Relaxed structures: I-42m Cu2CdSiTe4(110) on F-43m BAs(110)

2 cells of Cu2CdSiTe4(110) on 6 of BAs(110), with [1-10] along [1-1-1]; the film is strained by −0.7% and −4.3% in the plane and +1.8% along its normal. The learned potential PET-MAD placed the film on the substrate, for up to three pairs of terminations. DFT then relaxed up to 6 Å on each side of the interface, with the rest of the substrate held and the rest of the film rigid, and the same atoms of each slab alone.

The interface (84 As, 84 B, 12 Cd, 24 Cu, 12 Si and 48 Te atoms), relaxed in r2SCAN+rVV10:
264
Lattice="6.7606 4.7805 0 -6.7606 9.5609 0 0 0 64" pbc="T T F"
As -0.004 1.116 7.148
As -3.384 5.897 7.148
As -0.004 5.897 7.148
As 3.377 5.897 7.148
As -3.384 10.677 7.148
As -0.004 10.677 7.148
B 1.687 2.119 7.675
B -1.693 6.899 7.675
B 1.687 6.899 7.675
B 5.068 6.899 7.675
B -1.693 11.68 7.675
B 1.687 11.68 7.675
As -1.69 3.611 8.989
As 1.69 3.611 8.989
As 5.07 3.611 8.989
B -0.001 4.776 8.974
B 3.379 4.776 8.974
As -5.071 8.392 8.989
As -1.69 8.392 8.989
As 1.69 8.392 8.989
B -3.381 9.556 8.974
B -0.001 9.556 8.974
B 3.379 9.556 8.974
B -0.001 14.337 8.974
As 0.003 1.188 10.675
B 1.693 2.383 10.692
As -3.378 5.969 10.675
As 0.003 5.969 10.675
As 3.383 5.969 10.675
B -1.688 7.164 10.692
B 1.693 7.164 10.692
B 5.073 7.164 10.692
As -3.378 10.749 10.675
As 0.003 10.749 10.675
B -1.688 11.944 10.692
B 1.693 11.944 10.692
B 0 0 12.367
As -1.69 3.585 12.367
As 1.69 3.585 12.367
As 5.07 3.585 12.367
B -3.38 4.78 12.367
B 0 4.781 12.367
B 3.38 4.78 12.367
As -5.07 8.366 12.367
As -1.69 8.366 12.367
As 1.69 8.366 12.367
B -3.38 9.561 12.367
B 0 9.561 12.367
As 0 1.195 14.057
B -1.69 2.39 14.057
B 1.69 2.39 14.057
As -3.38 5.976 14.057
As 0 5.976 14.057
As 3.38 5.976 14.057
B -5.07 7.171 14.057
B -1.69 7.171 14.057
B 1.69 7.171 14.057
As -3.38 10.756 14.057
As 0 10.756 14.057
B -1.69 11.951 14.057
B 0 0 15.748
As -1.69 3.585 15.748
As 1.69 3.585 15.748
As 5.07 3.585 15.748
B -3.38 4.78 15.748
B 0 4.781 15.748
B 3.38 4.78 15.748
As -5.07 8.366 15.748
As -1.69 8.366 15.748
As 1.69 8.366 15.748
B -3.38 9.561 15.748
B 0 9.561 15.748
As 0 1.195 17.438
B -1.69 2.39 17.438
B 1.69 2.39 17.438
As -3.38 5.976 17.438
As 0 5.976 17.438
As 3.38 5.976 17.438
B -5.07 7.171 17.438
B -1.69 7.171 17.438
B 1.69 7.171 17.438
As -3.38 10.756 17.438
As 0 10.756 17.438
B -1.69 11.951 17.438
B 0 0 19.128
As -1.69 3.585 19.128
As 1.69 3.585 19.128
As 5.07 3.585 19.128
B -3.38 4.78 19.128
B 0 4.781 19.128
B 3.38 4.78 19.128
As -5.07 8.366 19.128
As -1.69 8.366 19.128
As 1.69 8.366 19.128
B -3.38 9.561 19.128
B 0 9.561 19.128
As 0 1.195 20.818
B -1.69 2.39 20.818
B 1.69 2.39 20.818
As -3.38 5.976 20.818
As 0 5.976 20.818
As 3.38 5.976 20.818
B -5.07 7.171 20.818
B -1.69 7.171 20.818
B 1.69 7.171 20.818
As -3.38 10.756 20.818
As 0 10.756 20.818
B -1.69 11.951 20.818
B 0 0 22.508
As -1.69 3.585 22.508
As 1.69 3.585 22.508
As 5.07 3.585 22.508
B -3.38 4.78 22.508
B 0 4.781 22.508
B 3.38 4.78 22.508
As -5.07 8.366 22.508
As -1.69 8.366 22.508
As 1.69 8.366 22.508
B -3.38 9.561 22.508
B 0 9.561 22.508
As 0 1.195 24.198
B -1.69 2.39 24.198
B 1.69 2.39 24.198
As -3.38 5.976 24.198
As 0 5.976 24.198
As 3.38 5.976 24.198
B -5.07 7.171 24.198
B -1.69 7.171 24.198
B 1.69 7.171 24.198
As -3.38 10.756 24.198
As 0 10.756 24.198
B -1.69 11.951 24.198
As -1.683 3.579 25.893
As 1.701 3.567 25.899
B 0.014 4.76 25.878
B 3.376 4.771 25.882
B 6.756 4.777 25.89
As -5.074 8.368 25.907
As -1.695 8.367 25.869
As 1.686 8.362 25.877
B -0.009 9.546 25.866
B 3.38 9.54 25.856
B -3.38 9.57 25.905
As -1.698 13.139 25.912
As -3.372 5.996 27.536
B -1.656 7.132 27.487
B 1.675 7.122 27.515
As 0.015 1.259 27.584
B 1.709 2.423 27.625
As -0.002 5.921 27.584
As 3.377 5.971 27.568
B 5.041 7.178 27.582
As -3.392 10.719 27.648
As -0.026 10.762 27.583
B 1.668 11.916 27.582
B -1.72 11.955 27.633
B -0.027 9.244 28.899
B 3.422 9.317 28.889
B 0.025 14.151 28.957
B -3.343 9.36 29.24
B -0.04 4.798 29.329
B 3.326 4.809 29.262
As -1.649 8.141 29.298
As 1.723 8.321 29.26
As -1.706 3.53 29.401
As 1.671 3.547 29.392
As 5.076 3.658 29.359
As -5.107 8.241 29.364
Cu -1.03 6.147 30.648
Te 2.884 6.261 31.039
Te -3.419 10.38 31.228
Cu -1.797 12.265 31.438
Cd 1.127 11.63 31.817
Cd 0.432 4.466 31.983
Te 0.187 1.559 32.405
Te -2.834 6.395 32.573
Te 0.29 8.895 32.569
Si -2.203 8.837 32.795
Si 4.575 6.236 33.007
Te 3.672 3.92 33.191
Cu 0.847 0.626 34.711
Te 3.596 7.827 34.695
Te -3.329 9.999 34.745
Cu -2.216 5.387 34.831
Cu 1.05 7.802 34.761
Te 0.34 12.456 34.84
Te 0.308 5.366 34.888
Cu -2.1 12.113 35.147
Te 0.527 1.721 37.011
Te 3.664 3.932 37.011
Si 1.164 4.148 37.014
Te -3.097 6.322 37.011
Cd 4.517 6.571 37.01
Te 0.527 8.892 37.011
Cd -2.243 8.961 37.01
Si 1.164 11.319 37.014
Te 0.291 5.404 39.029
Te 0.291 12.575 39.029
Cu -2.231 5.384 39.216
Cu 1.152 7.777 39.212
Cu -5.609 10.167 39.212
Cu -2.231 12.555 39.216
Te 3.674 7.79 39.402
Te -3.086 10.18 39.402
Te 0.283 1.542 41.417
Te 3.907 4.111 41.416
Cd 1.137 4.181 41.415
Te -2.853 6.501 41.416
Si 4.544 6.538 41.42
Te 0.283 8.712 41.417
Si -2.216 8.929 41.42
Cd 1.137 11.352 41.415
Te 3.672 7.794 43.434
Te -3.089 10.185 43.434
Cu -2.228 5.387 43.617
Cu 1.149 7.775 43.621
Cu -5.611 10.165 43.621
Cu -2.228 12.557 43.617
Te 0.294 5.399 43.808
Te 0.294 12.57 43.808
Te 0.527 1.721 45.822
Te 3.664 3.932 45.822
Si 1.164 4.148 45.825
Te -3.097 6.322 45.822
Cd 4.517 6.571 45.821
Te 0.527 8.892 45.822
Cd -2.243 8.961 45.821
Si 1.164 11.319 45.825
Te 0.291 5.404 47.84
Te 0.291 12.575 47.84
Cu -2.231 5.384 48.027
Cu 1.152 7.777 48.023
Cu -5.609 10.167 48.023
Cu -2.231 12.555 48.027
Te 3.674 7.79 48.213
Te -3.086 10.18 48.213
Te 0.283 1.542 50.228
Te 3.907 4.111 50.227
Cd 1.137 4.181 50.226
Te -2.853 6.501 50.227
Si 4.544 6.538 50.231
Te 0.283 8.712 50.228
Si -2.216 8.929 50.231
Cd 1.137 11.352 50.226
Te 3.641 7.861 52.176
Te -3.12 10.251 52.176
Cu 1.133 7.613 52.345
Cu -5.627 10.004 52.345
Cu 4.465 3.158 52.583
Cu -2.295 5.548 52.583
Te 0.267 5.264 52.68
Te 0.267 12.435 52.68
Cd 4.567 5.994 53.961
Cd -2.194 8.384 53.961
Te 0.481 1.652 54.485
Te 0.481 8.822 54.485
Si 1.158 4.098 54.797
Si 1.158 11.269 54.797
Te 3.636 3.657 54.96
Te -3.124 6.047 54.96
Cu 0.664 7.025 56.105
Cu -6.097 9.415 56.105
Te 0.19 4.821 56.937
Te 0.19 11.992 56.937

The strained slab of I-42m Cu2CdSiTe4(110) alone (12 Cd, 24 Cu, 12 Si and 48 Te atoms), relaxed in r2SCAN+rVV10:
96
Lattice="6.7606 4.7805 0 -6.7606 9.5609 0 0 0 40.32" pbc="T T F"
Te 3.437 6.997 6.838
Te -3.321 9.389 6.836
Cu -2.87 4.432 7.637
Cu -2.869 11.604 7.638
Te 0.099 1.053 8.853
Te 0.101 8.227 8.855
Si 4.373 6.278 8.99
Si -2.386 8.67 8.989
Te 3.741 3.814 9.273
Te -3.016 6.205 9.271
Cd 1.07 3.38 9.814
Cd 1.073 10.556 9.809
Te 3.495 7.432 11.116
Te -3.265 9.822 11.116
Cu 0.942 7.674 11.208
Cu -5.819 10.066 11.207
Cu -2.39 4.998 11.419
Cu -2.389 12.167 11.42
Te 0.118 5.221 11.603
Te 0.118 12.393 11.603
Te 0.39 1.469 13.554
Te 3.526 3.68 13.554
Si 1.027 3.896 13.557
Te -3.234 6.07 13.554
Cd 4.38 6.319 13.553
Te 0.39 8.64 13.554
Cd -2.381 8.709 13.553
Si 1.027 11.067 13.557
Te 0.154 5.152 15.572
Te 0.154 12.323 15.572
Cu -2.368 5.132 15.759
Cu 1.015 7.525 15.755
Cu -5.746 9.915 15.755
Cu -2.368 12.303 15.759
Te 3.537 7.538 15.945
Te -3.224 9.928 15.945
Te 0.146 1.29 17.96
Cd 1 3.929 17.958
Te 3.77 3.859 17.959
Te -2.99 6.249 17.959
Si 4.407 6.286 17.963
Te 0.146 8.46 17.96
Si -2.353 8.677 17.963
Cd 1 11.1 17.958
Te 3.534 7.542 19.977
Te -3.226 9.933 19.977
Cu -2.366 5.135 20.16
Cu 1.012 7.522 20.164
Cu -5.748 9.913 20.164
Cu -2.366 12.305 20.16
Te 0.157 5.147 20.351
Te 0.157 12.318 20.351
Te 0.39 1.469 22.365
Te 3.526 3.68 22.365
Si 1.027 3.896 22.368
Te -3.234 6.07 22.365
Cd 4.38 6.319 22.364
Te 0.39 8.64 22.365
Cd -2.381 8.709 22.364
Si 1.027 11.067 22.368
Te 0.154 5.152 24.383
Te 0.154 12.323 24.383
Cu -2.368 5.132 24.57
Cu 1.015 7.525 24.566
Cu -5.746 9.915 24.566
Cu -2.368 12.303 24.57
Te 3.537 7.538 24.756
Te -3.224 9.928 24.756
Te 0.146 1.29 26.771
Cd 1 3.929 26.769
Te 3.77 3.859 26.77
Te -2.99 6.249 26.77
Si 4.407 6.286 26.774
Te 0.146 8.46 26.771
Si -2.353 8.677 26.774
Cd 1 11.1 26.769
Te 3.503 7.609 28.719
Te -3.257 9.999 28.719
Cu 0.996 7.361 28.888
Cu -5.764 9.752 28.888
Cu -2.432 5.296 29.125
Cu -2.432 12.467 29.125
Te 0.13 5.012 29.223
Te 0.13 12.183 29.223
Cd 4.43 5.742 30.504
Cd -2.331 8.132 30.504
Te 0.344 1.4 31.028
Te 0.344 8.57 31.028
Si 1.02 3.846 31.34
Si 1.02 11.017 31.34
Te 3.499 3.405 31.503
Te -3.262 5.795 31.503
Cu 0.527 6.773 32.648
Cu -6.234 9.163 32.648
Te 0.053 4.569 33.48
Te 0.053 11.739 33.48
